Relaxed structures from a DFT study of La on Ca's site in CaF2 (Fm-3m)

They can include metastable forms and reference structures, such as a clean host or a free molecule. Learned potentials proposed many of the starting structures, and made any amorphous part.

A periodic cell (Ca39F80La, charge +1), relaxed in HSE06:
120
Lattice="-5.4676 8.2014 8.2014 -8.2014 8.2014 -5.4676 -8.2014 -5.4676 8.2014" pbc="T T T"
F -6.822 6.824 -4.085
Ca -8.202 5.415 -2.681
F -6.836 4.092 -1.358
F -4.114 4.111 -1.369
F -9.573 6.832 -1.38
F -6.835 6.833 -1.374
F -9.573 9.573 -1.38
La 0 0 0
Ca -8.202 2.724 0.01
Ca -2.789 2.785 -0.002
Ca -10.932 5.468 0.003
Ca -5.48 5.472 0.012
Ca -8.201 8.204 0
Ca -10.936 10.934 0.001
F -6.831 1.363 1.363
F -4.093 1.366 1.366
F -1.382 1.378 1.379
F -12.315 4.108 1.366
F -9.579 4.1 1.368
F -6.842 4.099 1.367
F -4.113 4.106 1.367
F -12.298 6.849 1.365
F -9.57 6.838 1.356
F -6.839 6.836 1.368
F -12.305 9.58 1.363
F -9.566 9.572 1.355
F -12.298 12.315 1.362
Ca -8.202 0.01 2.724
Ca -10.937 2.738 2.738
Ca -5.482 2.726 2.726
Ca -13.618 5.525 2.736
Ca -8.212 5.463 2.723
Ca -10.936 8.217 2.719
Ca -13.67 10.935 2.732
Ca -2.788 -0.002 2.785
F -6.836 -1.358 4.092
F -4.114 -1.369 4.111
F -12.315 1.366 4.109
F -9.579 1.368 4.101
F -6.842 1.367 4.099
F -4.113 1.366 4.106
F -15.025 4.115 4.116
F -12.316 4.107 4.107
F -9.576 4.103 4.104
F -6.842 4.09 4.091
F -4.101 4.088 4.088
F -15.033 6.828 4.106
F -12.293 6.849 4.1
F -9.578 6.835 4.086
F -6.838 6.829 4.107
F -15.032 9.567 4.099
F -12.301 9.579 4.097
F -9.573 9.57 4.086
F -15.036 12.309 4.102
F -12.298 12.315 4.103
F -15.049 15.02 4.111
Ca -8.202 -2.681 5.415
Ca -5.471 5.412 5.412
Ca -8.253 8.199 5.41
Ca -10.932 0.003 5.469
Ca -5.48 0.012 5.472
Ca -13.618 2.736 5.525
Ca -8.212 2.723 5.463
Ca -16.401 5.523 5.523
Ca -10.936 5.467 5.468
Ca -13.659 8.212 5.472
Ca -16.391 10.923 5.463
Ca -10.939 10.932 5.467
F -6.822 -4.086 6.824
F -9.573 -1.38 6.833
F -6.835 -1.375 6.833
F -12.298 1.364 6.85
F -9.57 1.356 6.838
F -6.839 1.368 6.837
F -15.033 4.106 6.828
F -12.293 4.099 6.849
F -9.578 4.086 6.836
F -6.838 4.107 6.829
F -17.771 6.847 6.847
F -15.029 6.844 6.845
F -12.295 6.832 6.832
F -9.555 6.828 6.828
F -6.846 6.819 6.82
F -17.758 9.568 6.829
F -15.029 9.568 6.836
F -12.292 9.567 6.835
F -9.556 9.569 6.827
F -17.757 12.304 6.824
F -15.035 12.293 6.844
Ca -8.201 0 8.204
Ca -10.936 2.718 8.217
Ca -8.253 5.41 8.199
Ca -13.659 5.472 8.212
Ca -16.389 8.209 8.209
Ca -10.934 8.197 8.198
Ca -19.083 10.937 8.15
F -9.573 -1.38 9.573
F -12.305 1.363 9.58
F -9.566 1.355 9.572
F -15.032 4.099 9.568
F -12.301 4.097 9.58
F -9.573 4.085 9.571
F -17.758 6.829 9.569
F -15.029 6.836 9.568
F -12.292 6.835 9.567
F -9.556 6.827 9.569
F -20.489 9.556 9.557
F -17.778 9.569 9.569
F -15.04 9.572 9.573
Ca -10.936 0.001 10.934
Ca -13.67 2.731 10.935
Ca -16.391 5.463 10.923
Ca -10.939 5.466 10.932
Ca -19.083 8.15 10.937
F -12.298 1.362 12.315
F -15.036 4.102 12.31
F -12.298 4.103 12.315
F -17.757 6.824 12.304
F -15.035 6.843 12.293
F -15.049 4.111 15.021

A periodic cell (Ca39F80La, net moment 1 μB), relaxed in HSE06:
120
Lattice="-5.4676 8.2014 8.2014 -8.2014 8.2014 -5.4676 -8.2014 -5.4676 8.2014" pbc="T T T"
F -6.833 4.099 -1.362
F -4.101 4.105 -1.367
F -9.571 9.572 -1.365
F -9.57 6.837 -1.336
F -6.832 6.838 -1.341
Ca -8.197 2.735 0
Ca -2.758 2.752 -0.001
Ca -10.917 5.472 0.003
Ca -5.476 5.472 0
Ca -8.199 8.195 0.004
Ca -10.929 10.933 -0.001
F -12.268 12.264 1.334
F -6.831 1.369 1.368
F -4.109 1.374 1.373
F -1.4 1.363 1.397
F -12.291 4.107 1.362
F -9.563 4.101 1.368
F -6.834 4.102 1.366
F -4.105 4.103 1.362
F -12.304 6.835 1.37
F -9.57 6.838 1.378
F -6.835 6.834 1.367
F -12.307 9.563 1.369
F -9.569 9.569 1.362
Ca -8.199 0.006 2.729
Ca -10.928 2.729 2.734
Ca -5.479 2.742 2.735
Ca -13.644 5.482 2.737
Ca -8.199 5.467 2.734
Ca -10.952 8.21 2.722
Ca -13.668 10.973 2.732
La -13.669 16.26 2.733
Ca -2.801 0.014 2.797
F -6.838 -1.363 4.099
F -4.119 -1.365 4.121
F -12.269 1.37 4.102
F -9.559 1.362 4.097
F -6.836 1.364 4.099
F -4.122 1.378 4.121
F -15.003 4.096 4.133
F -12.293 4.106 4.108
F -9.567 4.102 4.103
F -6.835 4.098 4.095
F -4.101 4.099 4.091
F -15.037 6.819 4.102
F -12.304 6.835 4.101
F -9.587 6.836 4.089
F -6.837 6.836 4.073
F -15.036 9.553 4.097
F -12.309 9.562 4.102
F -9.588 9.581 4.079
F -15.064 12.26 4.13
F -12.269 12.265 4.132
F -14.903 1.393 4.23
F -15.169 15.061 4.232
Ca -8.264 8.216 5.401
Ca -13.667 13.639 5.446
Ca -10.933 -0.002 5.46
Ca -5.483 0.005 5.484
Ca -13.603 2.749 5.532
Ca -8.21 2.721 5.461
Ca -5.468 5.436 5.488
Ca -16.403 5.487 5.492
Ca -10.929 5.472 5.476
Ca -13.669 8.205 5.466
Ca -16.392 10.921 5.463
Ca -10.938 10.932 5.474
F -6.967 6.859 6.704
F -6.8 -4.106 6.803
F -9.568 -1.38 6.831
F -6.837 -1.384 6.836
F -12.284 1.366 6.846
F -9.567 1.356 6.834
F -6.839 1.352 6.839
F -15.029 4.109 6.843
F -9.569 4.093 6.835
F -6.864 4.057 6.8
F -17.77 6.839 6.836
F -15.042 6.838 6.838
F -12.318 6.835 6.834
F -9.6 6.836 6.834
F -17.756 9.564 6.821
F -15.031 9.567 6.836
F -12.302 9.567 6.836
F -9.572 9.571 6.832
F -17.746 12.316 6.814
F -15.027 12.298 6.84
F -12.282 4.113 6.859
Ca -19.071 10.952 8.137
Ca -8.199 -0.006 8.202
Ca -10.92 2.731 8.214
Ca -8.177 5.434 8.199
Ca -13.67 5.474 8.211
Ca -16.398 8.206 8.21
Ca -10.941 8.195 8.201
F -20.37 9.594 9.436
F -9.571 -1.379 9.568
F -12.301 1.367 9.557
F -9.567 1.356 9.568
F -15.036 4.104 9.568
F -12.302 4.101 9.572
F -9.569 4.094 9.566
F -17.763 6.835 9.567
F -15.037 6.838 9.569
F -12.315 6.836 9.569
F -9.601 6.836 9.571
F -17.735 9.573 9.566
F -15.02 9.571 9.567
Ca -10.945 -0.002 10.932
Ca -13.669 2.727 10.931
Ca -16.404 5.475 10.924
Ca -10.936 5.472 10.922
Ca -19.155 8.173 10.936
F -12.299 1.37 12.27
F -15.042 4.108 12.293
F -12.295 4.107 12.295
F -17.761 6.833 12.301
F -15.032 6.836 12.297
Ca -13.669 5.483 13.643
F -15.067 4.097 15.002

A periodic cell (Ca39F80La, charge +1), relaxed in DD-r2SCAN (45.6% exact exchange):
120
Lattice="-5.4035 8.1053 8.1053 -8.1053 8.1053 -5.4035 -8.1053 -5.4035 8.1053" pbc="T T T"
F -6.735 6.738 -4.03
Ca -8.105 5.353 -2.649
F -4.066 4.065 -1.353
F -9.46 6.754 -1.362
F -6.755 6.755 -1.357
F -9.46 9.461 -1.362
F -6.754 4.044 -1.34
La 0 0.001 0.001
Ca -8.105 2.693 0.011
Ca -2.755 2.754 -0.001
Ca -10.804 5.406 0.004
Ca -5.415 5.409 0.012
Ca -8.105 8.109 0.002
Ca -10.807 10.807 0.002
F -6.75 1.348 1.347
F -12.153 6.771 1.348
F -9.458 6.759 1.341
F -12.161 9.469 1.348
F -9.453 9.461 1.34
F -12.154 12.171 1.348
F -4.045 1.351 1.35
F -1.371 1.371 1.37
F -12.17 4.061 1.351
F -9.466 4.053 1.353
F -6.762 4.052 1.352
F -4.065 4.061 1.353
F -6.759 6.758 1.353
Ca -8.105 0.011 2.693
Ca -10.807 2.707 2.706
Ca -5.417 2.696 2.695
Ca -8.116 5.4 2.692
Ca -13.458 5.461 2.705
Ca -10.807 8.121 2.688
Ca -13.509 10.807 2.7
Ca -2.755 0 2.753
F -6.754 -1.339 4.044
F -6.763 4.043 4.043
F -4.051 4.041 4.04
F -9.467 6.756 4.038
F -12.156 9.468 4.05
F -9.461 9.461 4.038
F -4.066 -1.352 4.065
F -12.17 1.352 4.06
F -9.466 1.353 4.053
F -6.762 1.352 4.052
F -4.065 1.354 4.06
F -14.842 4.075 4.075
F -12.171 4.059 4.059
F -9.463 4.056 4.056
F -14.856 6.75 4.059
F -12.148 6.771 4.054
F -6.758 6.75 4.059
F -14.855 9.456 4.051
F -14.859 12.166 4.054
F -12.154 12.171 4.055
F -14.879 14.839 4.071
Ca -5.406 5.35 5.35
Ca -8.156 8.104 5.348
Ca -8.105 -2.648 5.352
Ca -10.804 0.004 5.405
Ca -5.415 0.013 5.409
Ca -8.116 2.693 5.4
Ca -10.807 5.405 5.404
Ca -13.499 8.117 5.409
Ca -16.199 10.797 5.4
Ca -10.81 10.805 5.403
Ca -13.458 2.705 5.461
Ca -16.208 5.459 5.459
F -6.735 -4.03 6.738
F -14.856 4.059 6.749
F -6.758 4.06 6.75
F -6.772 6.734 6.734
F -9.443 6.75 6.75
F -17.549 9.456 6.749
F -9.445 9.458 6.749
F -17.548 12.162 6.744
F -9.46 -1.362 6.754
F -6.755 -1.357 6.755
F -12.153 1.348 6.771
F -9.458 1.342 6.759
F -6.759 1.353 6.757
F -9.467 4.039 6.755
F -12.148 4.054 6.771
F -17.563 6.769 6.769
F -14.851 6.767 6.766
F -12.151 6.753 6.753
F -14.853 9.457 6.757
F -12.148 9.457 6.756
F -14.86 12.149 6.765
Ca -8.105 0.002 8.108
Ca -10.807 2.688 8.121
Ca -8.156 5.349 8.104
Ca -13.498 5.409 8.116
Ca -16.197 8.114 8.114
Ca -10.807 8.103 8.102
Ca -18.859 10.81 8.055
F -20.243 9.439 9.438
F -9.46 -1.362 9.461
F -12.161 1.349 9.468
F -9.453 1.341 9.461
F -9.461 4.039 9.461
F -14.855 4.052 9.456
F -12.156 4.05 9.467
F -17.549 6.749 9.456
F -9.445 6.749 9.457
F -14.853 6.757 9.457
F -12.148 6.756 9.456
F -17.57 9.459 9.458
F -14.864 9.462 9.461
Ca -10.807 0.002 10.807
Ca -13.509 2.701 10.807
Ca -16.199 5.401 10.796
Ca -10.81 5.404 10.805
Ca -18.859 8.056 10.809
F -14.86 6.765 12.149
F -12.154 1.349 12.171
F -14.859 4.055 12.166
F -12.154 4.055 12.171
F -17.548 6.744 12.162
F -14.879 4.072 14.839

A periodic cell (Ca39F80La, net moment 1 μB), relaxed in DD-r2SCAN (45.6% exact exchange):
120
Lattice="-5.4035 8.1053 8.1053 -8.1053 8.1053 -5.4035 -8.1053 -5.4035 8.1053" pbc="T T T"
F -4.054 4.055 -1.352
F -6.752 4.052 -1.346
F -9.456 6.758 -1.318
F -6.751 6.759 -1.321
F -9.46 9.459 -1.342
Ca -8.101 2.702 0.001
Ca -2.725 2.715 -0.001
Ca -10.791 5.407 0.004
Ca -5.409 5.406 0.002
Ca -8.103 8.102 0.007
Ca -10.803 10.807 0.002
F -12.141 4.058 1.347
F -4.056 4.053 1.348
F -9.457 9.458 1.349
F -12.132 12.127 1.328
F -1.398 1.349 1.397
F -6.753 1.353 1.352
F -4.066 1.356 1.357
F -9.448 4.053 1.352
F -6.753 4.053 1.351
F -12.16 6.755 1.353
F -9.458 6.758 1.363
F -6.754 6.754 1.351
F -12.164 9.452 1.353
Ca -8.103 0.005 2.699
Ca -10.795 2.699 2.703
Ca -5.414 2.708 2.703
Ca -13.484 5.414 2.704
Ca -8.102 5.403 2.701
Ca -10.822 8.112 2.691
Ca -13.508 10.834 2.701
La -13.508 16.07 2.702
Ca -2.768 0.013 2.766
F -6.754 4.05 4.048
F -4.052 4.051 4.044
F -9.476 6.754 4.039
F -6.755 6.757 4.023
F -14.858 9.442 4.049
F -9.477 9.47 4.031
F -4.073 -1.352 4.074
F -6.758 -1.348 4.052
F -9.445 1.346 4.051
F -6.756 1.348 4.053
F -12.121 1.354 4.054
F -4.076 1.363 4.075
F -14.812 4.05 4.1
F -12.143 4.057 4.06
F -9.451 4.054 4.056
F -14.861 6.739 4.054
F -12.16 6.755 4.053
F -12.165 9.451 4.053
F -14.878 12.124 4.074
F -12.133 12.127 4.075
F -14.716 1.355 4.192
F -15.002 14.862 4.194
Ca -8.168 8.119 5.338
Ca -10.802 -0.003 5.399
Ca -5.419 0.003 5.419
Ca -8.109 2.692 5.4
Ca -16.21 5.417 5.427
Ca -10.801 5.407 5.41
Ca -5.402 5.377 5.413
Ca -13.509 8.107 5.402
Ca -16.197 10.796 5.397
Ca -10.812 10.806 5.407
Ca -13.506 13.484 5.393
Ca -13.442 2.715 5.469
F -6.896 6.757 6.614
F -6.705 -4.055 6.708
F -6.775 4.016 6.729
F -17.544 9.45 6.738
F -17.535 12.172 6.732
F -9.455 -1.364 6.753
F -6.757 -1.368 6.758
F -12.137 1.347 6.768
F -9.452 1.341 6.755
F -6.758 1.338 6.76
F -9.455 4.045 6.755
F -14.853 4.059 6.767
F -12.135 4.065 6.779
F -17.561 6.758 6.756
F -14.864 6.757 6.758
F -12.174 6.755 6.753
F -9.489 6.757 6.755
F -14.855 9.455 6.756
F -12.161 9.456 6.755
F -9.467 9.458 6.751
F -14.851 12.154 6.759
Ca -18.845 10.822 8.041
Ca -8.103 -0.008 8.106
Ca -10.791 2.698 8.117
Ca -13.509 5.41 8.115
Ca -8.092 5.376 8.103
Ca -16.204 8.109 8.111
Ca -10.816 8.101 8.105
F -20.12 9.46 9.315
F -12.155 1.35 9.446
F -9.458 -1.364 9.456
F -9.452 1.34 9.456
F -9.455 4.046 9.454
F -14.859 4.056 9.456
F -12.156 4.052 9.457
F -17.555 6.756 9.455
F -14.861 6.758 9.457
F -12.171 6.756 9.458
F -9.491 6.757 9.457
F -17.524 9.462 9.455
F -14.844 9.458 9.455
Ca -10.812 -0.003 10.803
Ca -13.508 2.696 10.8
Ca -16.211 5.41 10.797
Ca -10.809 5.407 10.796
Ca -18.919 8.081 10.808
F -12.154 1.354 12.123
F -14.865 4.058 12.145
F -12.151 4.057 12.146
F -17.553 6.753 12.158
F -14.856 6.755 12.154
Ca -13.509 5.415 13.484
F -14.906 4.051 14.812

A periodic cell (Ca39F80La, charge +1), relaxed in r2SCAN:
120
Lattice="-5.4383 8.1575 8.1575 -8.1575 8.1575 -5.4383 -8.1575 -5.4383 8.1575" pbc="T T T"
F -6.778 6.781 -4.055
Ca -8.157 5.387 -2.665
F -4.092 4.091 -1.362
F -9.521 6.797 -1.37
F -6.799 6.798 -1.365
F -9.521 9.522 -1.37
F -6.798 4.07 -1.349
La 0 0.001 0.001
Ca -8.157 2.71 0.011
Ca -2.774 2.772 -0.001
Ca -10.873 5.441 0.004
Ca -5.45 5.444 0.013
Ca -8.157 8.161 0.001
Ca -10.877 10.877 0.002
F -9.514 9.522 1.349
F -6.794 1.356 1.356
F -4.072 1.36 1.359
F -1.381 1.38 1.38
F -12.247 4.087 1.36
F -9.526 4.08 1.362
F -6.805 4.078 1.36
F -4.091 4.087 1.361
F -12.231 6.815 1.357
F -9.518 6.803 1.35
F -6.802 6.801 1.362
F -12.239 9.529 1.357
F -12.232 12.249 1.356
Ca -8.157 0.011 2.71
Ca -10.877 2.724 2.724
Ca -5.452 2.713 2.712
Ca -8.168 5.435 2.709
Ca -13.545 5.497 2.722
Ca -10.877 8.174 2.705
Ca -13.596 10.877 2.718
Ca -2.774 -0.001 2.771
F -4.092 -1.361 4.091
F -6.798 -1.348 4.07
F -12.247 1.36 4.087
F -9.526 1.362 4.079
F -6.805 1.361 4.078
F -4.091 1.362 4.086
F -14.937 4.102 4.102
F -12.248 4.086 4.085
F -9.524 4.083 4.082
F -6.806 4.069 4.069
F -4.077 4.066 4.066
F -14.952 6.794 4.085
F -12.226 6.815 4.08
F -9.527 6.799 4.064
F -6.801 6.794 4.085
F -14.951 9.517 4.077
F -12.235 9.528 4.076
F -9.522 9.522 4.064
F -14.955 12.244 4.08
F -12.232 12.249 4.081
F -14.976 14.934 4.098
Ca -8.157 -2.665 5.386
Ca -10.873 0.005 5.44
Ca -5.45 0.013 5.444
Ca -8.168 2.71 5.435
Ca -10.877 5.44 5.439
Ca -5.441 5.384 5.384
Ca -13.585 8.169 5.444
Ca -8.209 8.156 5.382
Ca -16.303 10.866 5.435
Ca -10.88 10.875 5.438
Ca -13.545 2.723 5.496
Ca -16.312 5.495 5.494
F -6.778 -4.055 6.78
F -9.521 -1.37 6.797
F -6.799 -1.365 6.798
F -12.231 1.357 6.814
F -9.518 1.351 6.802
F -6.802 1.362 6.801
F -14.952 4.086 6.794
F -12.226 4.08 6.814
F -9.527 4.065 6.799
F -6.801 4.085 6.793
F -17.676 6.813 6.812
F -14.947 6.81 6.81
F -12.229 6.797 6.796
F -9.505 6.793 6.793
F -6.816 6.777 6.777
F -17.662 9.517 6.792
F -14.948 9.518 6.8
F -12.227 9.517 6.799
F -9.506 9.519 6.792
F -17.661 12.24 6.787
F -14.955 12.227 6.809
Ca -18.98 10.88 8.107
Ca -8.157 0.002 8.161
Ca -10.877 2.705 8.173
Ca -13.585 5.444 8.169
Ca -8.209 5.383 8.156
Ca -16.301 8.167 8.166
Ca -10.876 8.155 8.154
F -9.521 -1.37 9.522
F -9.514 1.35 9.521
F -12.239 1.357 9.529
F -14.951 4.078 9.517
F -12.235 4.076 9.528
F -9.522 4.065 9.521
F -17.662 6.793 9.517
F -14.948 6.801 9.518
F -12.227 6.8 9.517
F -9.506 6.792 9.518
F -20.372 9.499 9.498
F -17.682 9.519 9.519
F -14.959 9.523 9.522
Ca -10.877 0.003 10.876
Ca -13.596 2.718 10.877
Ca -16.303 5.435 10.866
Ca -10.88 5.439 10.874
Ca -18.98 8.107 10.879
F -12.232 1.357 12.249
F -14.955 4.081 12.244
F -12.232 4.082 12.248
F -17.661 6.788 12.24
F -14.955 6.809 12.227
F -14.976 4.098 14.934

A periodic cell (Ca39F80La, net moment 1 μB), relaxed in r2SCAN:
120
Lattice="-5.4383 8.1575 8.1575 -8.1575 8.1575 -5.4383 -8.1575 -5.4383 8.1575" pbc="T T T"
F -6.795 4.076 -1.353
F -4.08 4.083 -1.36
F -9.519 9.519 -1.358
F -9.518 6.801 -1.331
F -6.795 6.802 -1.334
Ca -8.153 2.72 0.001
Ca -2.745 2.739 0
Ca -10.858 5.442 0.002
Ca -5.447 5.442 0.001
Ca -8.155 8.151 0.004
Ca -10.87 10.873 -0.001
F -12.202 12.195 1.328
F -6.794 1.361 1.36
F -4.087 1.366 1.365
F -1.396 1.363 1.394
F -12.225 4.085 1.356
F -9.511 4.079 1.361
F -6.798 4.08 1.359
F -4.084 4.081 1.356
F -12.237 6.798 1.361
F -9.518 6.801 1.37
F -6.798 6.798 1.36
F -12.241 9.511 1.361
F -9.516 9.517 1.355
Ca -8.155 0.006 2.714
Ca -10.869 2.715 2.72
Ca -5.449 2.727 2.72
Ca -8.154 5.437 2.719
Ca -13.568 5.455 2.722
Ca -10.892 8.165 2.707
Ca -13.595 10.912 2.718
La -13.595 16.173 2.719
Ca -2.786 0.013 2.783
F -6.8 -1.355 4.076
F -4.097 -1.36 4.1
F -12.205 1.363 4.081
F -9.509 1.354 4.075
F -6.8 1.356 4.077
F -4.102 1.371 4.099
F -14.919 4.081 4.116
F -12.227 4.084 4.087
F -9.515 4.08 4.081
F -6.799 4.075 4.073
F -4.077 4.076 4.069
F -14.955 6.784 4.081
F -12.236 6.799 4.08
F -9.535 6.798 4.065
F -6.8 6.8 4.053
F -14.954 9.501 4.076
F -12.242 9.51 4.08
F -9.536 9.53 4.056
F -14.982 12.191 4.108
F -12.203 12.195 4.109
F -14.818 1.371 4.212
F -15.091 14.964 4.214
Ca -10.874 -0.002 5.432
Ca -8.166 2.706 5.431
Ca -10.869 5.442 5.447
Ca -13.594 8.161 5.437
Ca -8.219 8.171 5.372
Ca -16.304 10.861 5.435
Ca -10.878 10.872 5.445
Ca -13.594 13.564 5.419
Ca -5.454 0.005 5.454
Ca -13.529 2.734 5.504
Ca -5.438 5.405 5.457
Ca -16.314 5.459 5.465
F -6.933 6.807 6.664
F -6.759 -4.076 6.762
F -9.517 -1.371 6.795
F -6.8 -1.375 6.8
F -9.515 1.349 6.798
F -6.802 1.345 6.802
F -12.217 1.357 6.811
F -6.827 4.032 6.764
F -14.948 4.086 6.807
F -12.215 4.092 6.824
F -9.517 4.07 6.798
F -17.674 6.803 6.8
F -14.959 6.802 6.803
F -12.25 6.798 6.797
F -9.545 6.8 6.798
F -17.66 9.51 6.785
F -14.95 9.514 6.801
F -12.236 9.515 6.8
F -9.52 9.518 6.796
F -14.947 12.23 6.804
F -17.649 12.25 6.776
Ca -18.968 10.893 8.093
Ca -8.155 -0.005 8.159
Ca -10.861 2.716 8.171
Ca -13.595 5.444 8.168
Ca -8.134 5.403 8.155
Ca -16.309 8.162 8.166
Ca -10.881 8.151 8.157
F -20.257 9.528 9.382
F -9.519 -1.37 9.517
F -9.515 1.349 9.517
F -12.235 1.359 9.508
F -14.955 4.081 9.517
F -12.235 4.078 9.521
F -9.518 4.071 9.516
F -17.666 6.798 9.515
F -14.955 6.801 9.518
F -12.247 6.8 9.518
F -9.546 6.8 9.519
F -17.642 9.523 9.516
F -14.941 9.519 9.516
Ca -10.885 -0.002 10.874
Ca -13.595 2.712 10.873
Ca -16.315 5.445 10.866
Ca -10.876 5.442 10.864
Ca -19.051 8.127 10.878
F -12.232 1.363 12.207
F -14.96 4.085 12.227
F -12.229 4.085 12.229
F -17.664 6.795 12.237
F -14.951 6.8 12.23
Ca -13.595 5.456 13.568
F -14.99 4.082 14.917
